Relaxed structures from a DFT study of the MnP-type NiSi(010) / rock-salt TiN(001) junction

They can include metastable forms and reference structures, such as a clean host or a free molecule. Learned potentials proposed many of the starting structures, and made any amorphous part.

The stack (N80Ni69Si69Ti80), relaxed in r2SCAN under constraints:
298
Lattice="11.8059 0 0 0.4212 12.0991 0 0 0 34" pbc="T T F"
Si 10.085 0.252 6.5
Si 1.438 0.648 6.5
Ni 6.287 0.565 6.5
Ni 3.648 1.163 6.5
Si 5.447 2.672 6.5
Ni 1.649 2.985 6.5
Si 8.606 3.067 6.5
Ni 10.816 3.583 6.5
Si 0.809 5.091 6.5
Ni 8.817 5.405 6.5
Si 3.968 5.487 6.5
Ni 6.178 6.003 6.5
Si 7.976 7.511 6.5
Ni 4.179 7.824 6.5
Si 11.135 7.907 6.5
Ni 1.54 8.423 6.5
Si 3.338 9.931 6.5
Ni 11.347 10.244 6.5
Si 6.497 10.327 6.5
Ni 8.707 10.843 6.5
Si 8.004 0.302 8.166
Ni 9.803 1.811 8.166
Si 0.207 2.326 8.166
Ni 7.164 2.409 8.166
Si 3.366 2.722 8.166
Ni 5.165 4.231 8.166
Si 7.375 4.746 8.166
Ni 2.526 4.829 8.166
Si 10.534 5.142 8.166
Ni 0.527 6.65 8.166
Si 2.737 7.166 8.166
Ni 9.693 7.249 8.166
Si 5.896 7.562 8.166
Ni 7.695 9.07 8.166
Si 9.905 9.586 8.166
Ni 5.055 9.669 8.166
Si 1.258 9.982 8.166
Ni 3.056 11.49 8.166
Si 5.266 12.006 8.166
Ni 12.223 12.088 8.166
Si 10.085 0.252 9.832
Si 1.438 0.648 9.832
Ni 6.287 0.565 9.832
Ni 3.648 1.163 9.832
Si 5.447 2.672 9.832
Ni 1.649 2.985 9.832
Si 8.606 3.067 9.832
Ni 10.816 3.583 9.832
Si 0.809 5.091 9.832
Ni 8.817 5.405 9.832
Si 3.968 5.487 9.832
Ni 6.178 6.003 9.832
Si 7.976 7.511 9.832
Ni 4.179 7.824 9.832
Si 11.135 7.907 9.832
Ni 1.54 8.423 9.832
Si 3.338 9.931 9.832
Ni 11.347 10.244 9.832
Si 6.497 10.327 9.832
Ni 8.707 10.843 9.832
Si 1.268 10.044 11.44
Ni 11.784 0.026 11.511
Si 8.047 0.321 11.465
Ni 9.797 1.806 11.504
Si 0.211 2.31 11.496
Ni 7.159 2.42 11.456
Si 3.336 2.688 11.515
Ni 5.145 4.216 11.505
Si 7.368 4.715 11.493
Ni 2.52 4.799 11.473
Si 10.494 5.088 11.517
Ni 0.501 6.61 11.521
Si 2.74 7.133 11.46
Ni 9.706 7.233 11.482
Si 5.892 7.583 11.485
Ni 7.717 9.073 11.531
Si 9.936 9.593 11.476
Ni 5.06 9.7 11.53
Ni 3.025 11.531 11.493
Si 5.216 12.021 11.476
Ni 6.285 0.64 13
Ni 1.574 8.44 13.006
Si 0.791 4.946 13.08
Si 3.956 5.509 13.12
Ni 6.185 6.007 13.129
Si 8.03 7.422 13.105
Ni 4.171 7.862 13.112
Si 11.162 8.003 13.088
Ni 11.418 10.329 13.131
Si 6.586 10.441 13.129
Ni 8.838 10.883 13.112
Ni 3.581 1.186 13.23
Si 5.404 2.672 13.187
Ni 1.615 2.893 13.218
Ni 10.776 3.465 13.171
Ni 8.79 5.275 13.183
Si 3.283 10.012 13.189
Si 10.14 0.334 13.302
Si 1.395 0.586 13.27
Si 8.56 2.904 13.251
Ni 0.505 6.618 14.549
Ni 7.838 9.119 14.568
Ni 5.037 9.783 14.578
Si 4.843 0.001 14.737
Si 7.82 0.206 14.729
Ni 5.021 4.238 14.742
Si 7.218 4.553 14.725
Si 2.681 7.182 14.656
Ni 9.758 7.265 14.664
Si 5.976 7.743 14.662
Si 1.292 10.035 14.747
Ni 2.509 4.819 14.764
Si 10.515 5.1 14.755
Si 10.063 9.562 14.784
Ni 7.019 2.31 14.883
Si 3.361 2.703 14.937
Ni 3.037 11.502 14.999
Ni 0.09 0.064 15.113
Ni 9.752 1.706 15.109
Si 0.124 2.404 15.06
Ni 6.761 11.003 15.991
Si 0.662 4.993 16.115
Ni 8.765 5.368 16.059
Ni 6.252 6.06 16.061
Ni 4.221 7.913 16.076
Si 0.463 8.332 16.057
Si 8.026 7.445 16.23
Si 4.083 5.659 16.293
Ni 1.778 3.05 16.537
Si 1.815 0.787 16.644
Si 10.27 0.117 16.747
Si 8.193 3.263 16.686
Ni 10.654 3.733 16.695
Ni 1.979 6.71 16.825
Ni 7.99 0.83 16.859
Si 8.311 9.709 16.897
Ni 10.656 9.815 16.94
Si 4.907 9.897 16.864
N 1.726 0.572 18.512
N 7.759 3.603 18.55
N 10.642 0.605 18.551
N 1.869 3.623 18.642
Ti 6.538 11.291 18.572
N 4.704 0.626 18.672
N 7.651 0.614 18.731
Ti 6.187 2.103 18.742
Ti 0.364 2.177 18.72
Ti 3.352 2.154 18.737
N 4.806 3.608 18.693
N 10.728 3.616 18.684
Ti 6.283 5.119 18.705
Ti 0.405 5.157 18.731
Ti 9.306 5.191 18.692
N 10.812 6.643 18.709
Ti 6.402 8.019 18.674
Ti 3.449 8.149 18.659
Ti 9.4 8.063 18.726
Ti 0.517 8.158 18.712
N 2.059 9.671 18.705
N 5.045 9.672 18.705
N 7.952 9.679 18.728
Ti 3.582 11.217 18.705
Ti 9.25 2.119 18.767
Ti 3.368 5.101 18.758
N 4.902 6.644 18.803
N 7.849 6.619 18.808
N 1.964 6.651 18.752
N 10.917 9.662 18.804
Ti 0.649 11.098 18.758
Ti 9.483 11.199 18.798
Ti 5.022 9.681 20.747
Ti 1.753 0.593 20.756
Ti 4.709 0.59 20.813
Ti 7.646 0.591 20.823
Ti 10.607 0.601 20.776
N 0.338 2.109 20.773
N 3.279 2.109 20.782
N 6.236 2.115 20.782
N 9.185 2.113 20.811
Ti 1.85 3.627 20.815
Ti 4.803 3.626 20.83
Ti 7.773 3.62 20.776
Ti 10.717 3.629 20.821
N 0.438 5.137 20.81
N 3.386 5.134 20.827
N 6.332 5.124 20.789
N 9.286 5.128 20.789
Ti 1.96 6.646 20.838
Ti 7.85 6.63 20.838
Ti 10.813 6.633 20.845
Ti 4.902 6.652 20.829
N 0.537 8.154 20.819
N 3.493 8.165 20.792
N 6.437 8.154 20.795
N 9.382 8.154 20.809
Ti 2.078 9.664 20.82
Ti 7.954 9.683 20.784
Ti 10.919 9.661 20.84
N 0.646 11.18 20.785
N 3.601 11.185 20.791
N 6.544 11.19 20.777
N 9.499 11.185 20.843
N 1.753 0.595 22.9
N 4.702 0.594 22.931
N 7.65 0.596 22.925
N 10.609 0.598 22.914
Ti 0.337 2.106 22.908
Ti 3.277 2.1 22.907
Ti 6.23 2.112 22.91
Ti 9.184 2.113 22.915
N 1.858 3.622 22.929
N 4.808 3.618 22.94
N 7.759 3.619 22.917
N 10.713 3.621 22.923
Ti 0.428 5.131 22.924
Ti 3.388 5.131 22.935
Ti 6.34 5.131 22.921
Ti 9.281 5.13 22.926
N 1.96 6.647 22.934
N 4.91 6.646 22.945
N 7.861 6.644 22.945
Ti 0.539 8.16 22.942
Ti 3.492 8.169 22.94
Ti 6.438 8.157 22.946
Ti 9.382 8.152 22.937
N 2.067 9.671 22.937
N 5.019 9.673 22.91
N 7.964 9.671 22.922
N 10.918 9.67 22.934
Ti 0.654 11.191 22.905
Ti 3.594 11.184 22.921
Ti 6.539 11.18 22.946
Ti 9.496 11.187 22.941
N 10.813 6.646 22.951
Ti 1.749 0.596 25.048
Ti 4.701 0.596 25.048
Ti 7.652 0.596 25.048
Ti 10.603 0.596 25.048
N 0.326 2.109 25.048
N 3.277 2.109 25.048
N 6.229 2.109 25.048
N 9.18 2.109 25.048
Ti 1.854 3.621 25.048
Ti 4.806 3.621 25.048
Ti 7.757 3.621 25.048
Ti 10.709 3.621 25.048
N 0.431 5.133 25.048
N 3.383 5.133 25.048
N 6.334 5.133 25.048
N 9.286 5.133 25.048
Ti 1.96 6.646 25.048
Ti 4.911 6.646 25.048
Ti 7.863 6.646 25.048
Ti 10.814 6.646 25.048
N 0.537 8.158 25.048
N 3.488 8.158 25.048
N 6.44 8.158 25.048
N 9.391 8.158 25.048
Ti 2.065 9.671 25.048
Ti 5.016 9.671 25.048
Ti 7.968 9.671 25.048
Ti 10.919 9.671 25.048
N 0.642 11.183 25.048
N 3.593 11.183 25.048
N 6.545 11.183 25.048
N 9.496 11.183 25.048
N 1.749 0.596 27.166
N 4.701 0.596 27.166
N 7.652 0.596 27.166
N 10.603 0.596 27.166
Ti 0.326 2.109 27.166
Ti 3.277 2.109 27.166
Ti 6.229 2.109 27.166
Ti 9.18 2.109 27.166
N 1.854 3.621 27.166
N 4.806 3.621 27.166
N 7.757 3.621 27.166
N 10.709 3.621 27.166
Ti 0.431 5.133 27.166
Ti 3.383 5.133 27.166
Ti 6.334 5.133 27.166
Ti 9.286 5.133 27.166
N 1.96 6.646 27.166
N 4.911 6.646 27.166
N 7.863 6.646 27.166
N 10.814 6.646 27.166
Ti 0.537 8.158 27.166
Ti 3.488 8.158 27.166
Ti 6.44 8.158 27.166
Ti 9.391 8.158 27.166
N 2.065 9.671 27.166
N 5.016 9.671 27.166
N 7.968 9.671 27.166
N 10.919 9.671 27.166
Ti 0.642 11.183 27.166
Ti 3.593 11.183 27.166
Ti 6.545 11.183 27.166
Ti 9.496 11.183 27.166

The stack (N80Ni72Si72Ti80), relaxed in r2SCAN under constraints:
304
Lattice="11.8059 0 0 0.4212 12.0991 0 0 0 34" pbc="T T F"
Si 10.085 0.252 6.5
Si 1.438 0.648 6.5
Ni 6.287 0.565 6.5
Ni 3.648 1.163 6.5
Si 5.447 2.672 6.5
Ni 1.649 2.985 6.5
Si 8.606 3.067 6.5
Ni 10.816 3.583 6.5
Si 0.809 5.091 6.5
Ni 8.817 5.405 6.5
Si 3.968 5.487 6.5
Ni 6.178 6.003 6.5
Si 7.976 7.511 6.5
Ni 4.179 7.824 6.5
Si 11.135 7.907 6.5
Ni 1.54 8.423 6.5
Si 3.338 9.931 6.5
Ni 11.347 10.244 6.5
Si 6.497 10.327 6.5
Ni 8.707 10.843 6.5
Si 8.004 0.302 8.166
Ni 9.803 1.811 8.166
Si 0.207 2.326 8.166
Ni 7.164 2.409 8.166
Si 3.366 2.722 8.166
Ni 5.165 4.231 8.166
Si 7.375 4.746 8.166
Ni 2.526 4.829 8.166
Si 10.534 5.142 8.166
Ni 0.527 6.65 8.166
Si 2.737 7.166 8.166
Ni 9.693 7.249 8.166
Si 5.896 7.562 8.166
Ni 7.695 9.07 8.166
Si 9.905 9.586 8.166
Ni 5.055 9.669 8.166
Si 1.258 9.982 8.166
Ni 3.056 11.49 8.166
Si 5.266 12.006 8.166
Ni 12.223 12.088 8.166
Si 10.085 0.252 9.832
Si 1.438 0.648 9.832
Ni 6.287 0.565 9.832
Ni 3.648 1.163 9.832
Si 5.447 2.672 9.832
Ni 1.649 2.985 9.832
Si 8.606 3.067 9.832
Ni 10.816 3.583 9.832
Si 0.809 5.091 9.832
Ni 8.817 5.405 9.832
Si 3.968 5.487 9.832
Ni 6.178 6.003 9.832
Si 7.976 7.511 9.832
Ni 4.179 7.824 9.832
Si 11.135 7.907 9.832
Ni 1.54 8.423 9.832
Si 3.338 9.931 9.832
Ni 11.347 10.244 9.832
Si 6.497 10.327 9.832
Ni 8.707 10.843 9.832
Si 9.85 9.552 11.436
Ni 11.788 0.004 11.493
Si 8.006 0.329 11.463
Ni 9.814 1.83 11.461
Si 0.239 2.334 11.513
Ni 7.158 2.431 11.517
Si 3.325 2.709 11.526
Ni 5.175 4.229 11.489
Ni 2.554 4.827 11.522
Si 7.402 4.761 11.543
Si 10.543 5.199 11.454
Ni 0.549 6.68 11.476
Si 2.778 7.15 11.482
Ni 9.667 7.256 11.523
Si 5.91 7.522 11.524
Ni 7.659 9.036 11.521
Ni 5.044 9.646 11.473
Si 1.257 9.987 11.471
Ni 3.03 11.496 11.487
Si 5.229 11.989 11.469
Ni 10.877 3.65 13.048
Ni 11.253 10.258 13.023
Si 9.981 0.292 13.135
Ni 6.253 0.544 13.076
Si 0.836 5.107 13.119
Ni 1.597 8.366 13.1
Si 6.442 10.335 13.142
Ni 8.683 10.845 13.075
Si 1.415 0.669 13.158
Ni 3.616 1.159 13.171
Si 5.429 2.653 13.167
Si 8.748 2.969 13.178
Ni 8.854 5.365 13.237
Si 4.037 5.475 13.177
Ni 6.24 6.018 13.246
Ni 4.224 7.823 13.159
Si 11.17 7.929 13.175
Si 3.365 9.942 13.161
Ni 1.591 2.948 13.281
Si 8.051 7.532 13.302
Si 1.185 10.126 14.422
Ni 11.643 0.085 14.634
Ni 7.234 2.282 14.677
Ni 5.142 4.173 14.82
Si 7.381 4.564 14.805
Ni 2.52 4.801 14.761
Ni 0.6 6.63 14.832
Si 2.787 7.13 14.781
Ni 9.839 7.232 14.803
Ni 7.66 9.254 14.776
Si 9.89 9.575 14.826
Ni 4.992 9.745 14.842
Ni 2.988 11.496 14.799
Si 5.234 12.029 14.836
Si 11.513 2.41 14.918
Si 3.412 2.733 14.854
Si 10.624 5.037 14.87
Si 5.983 7.674 14.87
Si 8.033 12.049 14.914
Ni 9.521 1.255 15.203
Ni 1.528 2.697 16.203
Ni 6.225 5.9 16.214
Si 0.844 4.857 16.348
Ni 8.9 5.329 16.308
Si 0.734 8.417 16.332
Ni 3.598 1.178 16.37
Si 5.836 1.654 16.38
Si 8.663 3.004 16.387
Si 4.025 5.517 16.429
Ni 4.209 7.864 16.363
Ni 6.686 11.045 16.411
Si 10.55 11.548 16.377
Si 3.09 9.887 16.47
Ni 0.984 10.725 16.538
Ni 10.816 3.661 16.93
Si 1.564 0.562 17.134
Ni 7.856 0.869 17.118
Ni 2.045 6.661 17.119
Si 10.32 7.019 17.108
Ni 10.582 9.417 17.147
Ni 4.644 3.441 17.208
Si 8.038 9.437 17.207
Si 7.787 6.982 17.311
Si 5.225 9.668 17.332
N 10.763 6.656 18.876
N 1.73 0.601 19.035
N 10.703 3.635 18.981
Ti 0.453 5.115 19.029
Ti 3.551 11.134 18.999
Ti 6.596 11.336 19.036
Ti 9.576 11.287 19.045
N 4.693 0.587 19.125
N 7.682 0.63 19.058
N 10.616 0.642 19.099
Ti 0.278 2.125 19.088
Ti 3.273 2.118 19.059
Ti 9.187 2.126 19.089
Ti 6.26 2.164 19.079
N 1.835 3.625 19.103
N 4.77 3.603 19.087
N 7.715 3.638 19.097
Ti 9.2 5.023 19.064
Ti 3.363 5.148 19.11
Ti 6.241 5.087 19.108
N 1.928 6.651 19.077
N 7.814 6.654 19.118
Ti 3.424 8.108 19.122
Ti 0.584 8.239 19.102
N 7.954 9.704 19.077
N 10.899 9.682 19.136
Ti 0.584 11.161 19.084
N 4.853 6.609 19.18
Ti 6.256 8.045 19.16
Ti 9.401 8.251 19.207
N 2.053 9.657 19.166
N 5.015 9.693 19.162
Ti 10.781 6.645 21.149
Ti 1.737 0.608 21.159
Ti 4.675 0.59 21.184
Ti 7.636 0.61 21.214
Ti 10.594 0.61 21.208
N 0.307 2.118 21.167
N 3.257 2.108 21.163
N 6.212 2.117 21.181
N 9.167 2.125 21.177
Ti 1.823 3.623 21.19
Ti 4.77 3.601 21.208
Ti 7.749 3.64 21.209
Ti 10.7 3.647 21.176
N 0.405 5.14 21.154
N 3.351 5.126 21.197
N 6.301 5.128 21.184
N 9.264 5.14 21.156
Ti 1.909 6.63 21.211
Ti 4.872 6.638 21.247
Ti 7.834 6.643 21.194
N 0.514 8.162 21.182
N 3.462 8.161 21.2
N 6.412 8.167 21.214
N 9.368 8.165 21.231
Ti 2.05 9.685 21.22
Ti 5.016 9.708 21.205
Ti 7.954 9.698 21.172
Ti 10.899 9.692 21.237
N 0.63 11.196 21.187
N 3.573 11.192 21.177
N 6.536 11.208 21.169
N 9.487 11.208 21.174
N 1.729 0.604 23.3
N 4.681 0.604 23.317
N 7.636 0.608 23.31
N 10.586 0.609 23.324
Ti 0.306 2.118 23.302
Ti 3.252 2.109 23.31
Ti 6.21 2.115 23.318
Ti 9.162 2.122 23.307
N 1.833 3.626 23.319
N 4.784 3.626 23.313
N 7.735 3.627 23.324
N 10.688 3.63 23.299
Ti 0.408 5.137 23.304
Ti 3.356 5.136 23.321
Ti 6.313 5.139 23.313
Ti 9.266 5.142 23.287
N 4.886 6.649 23.342
N 1.935 6.65 23.312
N 7.842 6.652 23.315
N 10.793 6.65 23.294
Ti 0.514 8.16 23.307
Ti 3.465 8.167 23.316
Ti 6.422 8.17 23.316
Ti 9.371 8.168 23.296
N 2.045 9.68 23.335
N 4.995 9.683 23.316
N 7.948 9.686 23.312
N 10.903 9.685 23.326
Ti 0.629 11.196 23.31
Ti 3.572 11.193 23.333
Ti 6.528 11.196 23.31
Ti 9.48 11.198 23.325
Ti 1.729 0.605 25.436
Ti 4.68 0.605 25.436
Ti 7.631 0.605 25.436
Ti 10.583 0.605 25.436
N 0.305 2.117 25.436
N 3.257 2.117 25.436
N 6.208 2.117 25.436
N 9.16 2.117 25.436
Ti 1.834 3.63 25.436
Ti 4.785 3.63 25.436
Ti 7.737 3.63 25.436
Ti 10.688 3.63 25.436
N 0.411 5.142 25.436
N 3.362 5.142 25.436
N 6.314 5.142 25.436
N 9.265 5.142 25.436
Ti 1.939 6.654 25.436
Ti 4.891 6.654 25.436
Ti 7.842 6.654 25.436
Ti 10.793 6.654 25.436
N 0.516 8.167 25.436
N 3.467 8.167 25.436
N 6.419 8.167 25.436
N 9.37 8.167 25.436
Ti 2.044 9.679 25.436
Ti 4.996 9.679 25.436
Ti 7.947 9.679 25.436
Ti 10.899 9.679 25.436
N 0.621 11.192 25.436
N 3.573 11.192 25.436
N 6.524 11.192 25.436
N 9.476 11.192 25.436
N 1.729 0.605 27.554
N 4.68 0.605 27.554
N 7.631 0.605 27.554
N 10.583 0.605 27.554
Ti 0.305 2.117 27.554
Ti 3.257 2.117 27.554
Ti 6.208 2.117 27.554
Ti 9.16 2.117 27.554
N 1.834 3.63 27.554
N 4.785 3.63 27.554
N 7.737 3.63 27.554
N 10.688 3.63 27.554
Ti 0.411 5.142 27.554
Ti 3.362 5.142 27.554
Ti 6.314 5.142 27.554
Ti 9.265 5.142 27.554
N 1.939 6.654 27.554
N 4.891 6.654 27.554
N 7.842 6.654 27.554
N 10.793 6.654 27.554
Ti 0.516 8.167 27.554
Ti 3.467 8.167 27.554
Ti 6.419 8.167 27.554
Ti 9.37 8.167 27.554
N 2.044 9.679 27.554
N 4.996 9.679 27.554
N 7.947 9.679 27.554
N 10.899 9.679 27.554
Ti 0.621 11.192 27.554
Ti 3.573 11.192 27.554
Ti 6.524 11.192 27.554
Ti 9.476 11.192 27.554

The stack (N79Ni70Si70Ti79), relaxed in r2SCAN under constraints:
298
Lattice="11.8059 0 0 0.4212 12.0991 0 0 0 34" pbc="T T F"
Si 10.085 0.252 6.5
Si 1.438 0.648 6.5
Ni 6.287 0.565 6.5
Ni 3.648 1.163 6.5
Si 5.447 2.672 6.5
Ni 1.649 2.985 6.5
Si 8.606 3.067 6.5
Ni 10.816 3.583 6.5
Si 0.809 5.091 6.5
Ni 8.817 5.405 6.5
Si 3.968 5.487 6.5
Ni 6.178 6.003 6.5
Si 7.976 7.511 6.5
Ni 4.179 7.824 6.5
Si 11.135 7.907 6.5
Ni 1.54 8.423 6.5
Si 3.338 9.931 6.5
Ni 11.347 10.244 6.5
Si 6.497 10.327 6.5
Ni 8.707 10.843 6.5
Si 8.004 0.302 8.166
Ni 9.803 1.811 8.166
Si 0.207 2.326 8.166
Ni 7.164 2.409 8.166
Si 3.366 2.722 8.166
Ni 5.165 4.231 8.166
Si 7.375 4.746 8.166
Ni 2.526 4.829 8.166
Si 10.534 5.142 8.166
Ni 0.527 6.65 8.166
Si 2.737 7.166 8.166
Ni 9.693 7.249 8.166
Si 5.896 7.562 8.166
Ni 7.695 9.07 8.166
Si 9.905 9.586 8.166
Ni 5.055 9.669 8.166
Si 1.258 9.982 8.166
Ni 3.056 11.49 8.166
Si 5.266 12.006 8.166
Ni 12.223 12.088 8.166
Si 10.085 0.252 9.832
Si 1.438 0.648 9.832
Ni 6.287 0.565 9.832
Ni 3.648 1.163 9.832
Si 5.447 2.672 9.832
Ni 1.649 2.985 9.832
Si 8.606 3.067 9.832
Ni 10.816 3.583 9.832
Si 0.809 5.091 9.832
Ni 8.817 5.405 9.832
Si 3.968 5.487 9.832
Ni 6.178 6.003 9.832
Si 7.976 7.511 9.832
Ni 4.179 7.824 9.832
Si 11.135 7.907 9.832
Ni 1.54 8.423 9.832
Si 3.338 9.931 9.832
Ni 11.347 10.244 9.832
Si 6.497 10.327 9.832
Ni 8.707 10.843 9.832
Si 1.266 10.036 11.448
Ni 11.783 0.025 11.515
Si 8.046 0.32 11.472
Ni 9.808 1.803 11.5
Si 0.218 2.304 11.483
Ni 7.16 2.419 11.471
Si 3.331 2.709 11.494
Ni 5.151 4.226 11.498
Si 7.37 4.73 11.503
Ni 2.528 4.805 11.487
Si 10.522 5.112 11.497
Ni 0.517 6.62 11.516
Si 2.749 7.125 11.456
Ni 9.705 7.241 11.486
Si 5.897 7.559 11.501
Ni 7.701 9.069 11.53
Si 9.918 9.596 11.475
Ni 5.055 9.687 11.535
Ni 3.015 11.524 11.486
Si 5.212 12.003 11.462
Ni 6.275 0.606 13.008
Ni 1.585 8.421 13.011
Si 5.396 2.651 13.143
Ni 10.825 3.495 13.141
Si 0.822 4.971 13.093
Si 8.031 7.442 13.123
Ni 4.174 7.839 13.097
Si 11.166 8.014 13.088
Ni 11.4 10.334 13.114
Ni 8.804 10.884 13.119
Ni 3.532 1.192 13.168
Ni 1.596 2.899 13.21
Si 8.639 2.975 13.178
Ni 8.832 5.33 13.158
Si 3.979 5.467 13.17
Ni 6.191 5.985 13.189
Si 3.267 9.991 13.183
Si 6.542 10.409 13.166
Si 10.115 0.336 13.32
Si 1.339 0.588 13.296
Ni 0.526 6.637 14.556
Ni 7.824 9.122 14.587
Ni 4.966 9.775 14.64
Si 7.316 4.565 14.738
Si 2.723 7.183 14.687
Ni 9.791 7.294 14.697
Si 5.956 7.759 14.689
Si 1.235 10.009 14.748
Si 5.162 12.083 14.652
Si 7.776 0.168 14.767
Ni 7.153 2.338 14.758
Ni 2.543 4.785 14.804
Si 10.524 5.108 14.752
Si 10.044 9.612 14.783
Ni 5.108 4.084 14.868
Ni 2.949 11.494 14.939
Si 0.085 2.389 15.046
Si 3.293 2.639 14.972
Ni 0.019 0.046 15.17
Ni 9.718 1.713 15.162
Ni 6.266 6.041 16.039
Ni 6.692 10.977 16.019
Si 0.668 5.021 16.105
Ni 8.8 5.372 16.102
Si 0.342 8.33 16.065
Si 5.464 2.054 16.188
Si 8.031 7.447 16.233
Ni 4.24 7.877 16.157
Si 4.103 5.622 16.322
Ni 1.648 3.031 16.567
Si 1.814 0.75 16.703
Ni 10.701 3.76 16.734
Ni 4.188 0.182 16.821
Ni 1.933 6.729 16.817
Si 10.201 0.259 16.857
Ni 7.842 0.943 16.878
Si 8.362 3.226 16.868
Si 8.256 9.727 16.904
Ni 10.593 9.896 16.943
Si 4.847 9.843 17.013
N 7.679 3.646 18.544
N 1.605 0.554 18.571
N 10.555 0.581 18.607
N 1.783 3.615 18.647
Ti 6.348 8.007 18.645
Ti 6.474 11.248 18.611
N 4.603 0.588 18.728
N 7.496 0.558 18.737
Ti 6.199 2.15 18.696
Ti 0.175 2.174 18.701
Ti 3.263 2.154 18.712
N 4.715 3.621 18.747
N 10.718 3.71 18.708
Ti 6.164 5.141 18.696
Ti 0.359 5.19 18.723
Ti 9.206 5.152 18.722
N 10.735 6.654 18.723
Ti 3.348 8.12 18.691
Ti 9.318 8.079 18.723
Ti 0.446 8.186 18.721
N 1.973 9.654 18.713
N 7.879 9.679 18.735
Ti 3.297 5.106 18.758
N 7.763 6.622 18.806
N 1.898 6.672 18.754
N 4.82 6.66 18.811
N 10.829 9.676 18.81
Ti 0.579 11.082 18.775
Ti 3.414 11.164 18.76
Ti 9.393 11.256 18.807
Ti 10.471 0.658 20.726
Ti 1.653 0.59 20.775
Ti 4.619 0.564 20.801
Ti 7.578 0.642 20.786
N 0.231 2.112 20.755
N 3.185 2.104 20.773
N 6.137 2.11 20.809
Ti 1.749 3.63 20.81
Ti 4.732 3.609 20.828
Ti 7.719 3.578 20.757
Ti 10.57 3.581 20.761
N 0.348 5.138 20.81
N 3.302 5.129 20.837
N 6.252 5.116 20.784
N 9.194 5.131 20.789
Ti 7.751 6.641 20.835
Ti 10.733 6.625 20.84
Ti 4.812 6.661 20.838
N 0.443 8.157 20.83
N 3.401 8.157 20.807
N 6.339 8.162 20.777
N 9.292 8.156 20.81
Ti 1.995 9.653 20.842
Ti 7.839 9.674 20.779
Ti 10.825 9.668 20.845
N 0.538 11.19 20.793
N 3.505 11.176 20.809
N 6.449 11.18 20.778
N 9.4 11.195 20.841
N 9.088 2.114 20.876
Ti 1.88 6.662 20.852
Ti 4.924 9.657 20.883
N 1.652 0.602 22.911
N 4.608 0.597 22.921
N 7.56 0.602 22.928
N 10.511 0.602 22.911
Ti 0.226 2.11 22.908
Ti 3.181 2.101 22.911
Ti 6.14 2.112 22.933
N 1.761 3.616 22.927
N 4.715 3.617 22.944
N 7.666 3.616 22.916
N 10.617 3.62 22.911
Ti 0.337 5.13 22.923
Ti 3.293 5.124 22.946
Ti 6.248 5.126 22.931
Ti 9.19 5.121 22.906
N 1.864 6.643 22.941
N 7.771 6.637 22.95
Ti 3.392 8.157 22.927
Ti 6.352 8.152 22.93
Ti 9.289 8.153 22.941
N 1.967 9.671 22.947
N 4.922 9.67 22.937
N 7.874 9.672 22.921
N 10.822 9.672 22.94
Ti 0.553 11.195 22.911
Ti 3.494 11.192 22.914
Ti 6.451 11.185 22.923
Ti 9.408 11.198 22.937
Ti 9.089 2.11 22.974
N 4.821 6.641 22.951
N 10.717 6.642 22.951
Ti 0.436 8.158 22.95
Ti 1.655 0.596 25.054
Ti 4.606 0.596 25.054
Ti 7.558 0.596 25.054
Ti 10.509 0.596 25.054
N 0.231 2.108 25.054
N 3.183 2.108 25.054
N 6.134 2.108 25.054
N 9.086 2.108 25.054
Ti 1.76 3.621 25.054
Ti 4.711 3.621 25.054
Ti 7.663 3.621 25.054
Ti 10.614 3.621 25.054
N 0.337 5.133 25.054
N 3.288 5.133 25.054
N 6.24 5.133 25.054
N 9.191 5.133 25.054
Ti 1.865 6.645 25.054
Ti 4.817 6.645 25.054
Ti 7.768 6.645 25.054
Ti 10.72 6.645 25.054
N 0.442 8.158 25.054
N 3.394 8.158 25.054
N 6.345 8.158 25.054
N 9.296 8.158 25.054
Ti 1.97 9.67 25.054
Ti 4.922 9.67 25.054
Ti 7.873 9.67 25.054
Ti 10.825 9.67 25.054
N 0.547 11.183 25.054
N 3.499 11.183 25.054
N 6.45 11.183 25.054
N 9.402 11.183 25.054
N 1.655 0.596 27.172
N 4.606 0.596 27.172
N 7.558 0.596 27.172
N 10.509 0.596 27.172
Ti 0.231 2.108 27.172
Ti 3.183 2.108 27.172
Ti 6.134 2.108 27.172
Ti 9.086 2.108 27.172
N 1.76 3.621 27.172
N 4.711 3.621 27.172
N 7.663 3.621 27.172
N 10.614 3.621 27.172
Ti 0.337 5.133 27.172
Ti 3.288 5.133 27.172
Ti 6.24 5.133 27.172
Ti 9.191 5.133 27.172
N 1.865 6.645 27.172
N 4.817 6.645 27.172
N 7.768 6.645 27.172
N 10.72 6.645 27.172
Ti 0.442 8.158 27.172
Ti 3.394 8.158 27.172
Ti 6.345 8.158 27.172
Ti 9.296 8.158 27.172
N 1.97 9.67 27.172
N 4.922 9.67 27.172
N 7.873 9.67 27.172
N 10.825 9.67 27.172
Ti 0.547 11.183 27.172
Ti 3.499 11.183 27.172
Ti 6.45 11.183 27.172
Ti 9.402 11.183 27.172
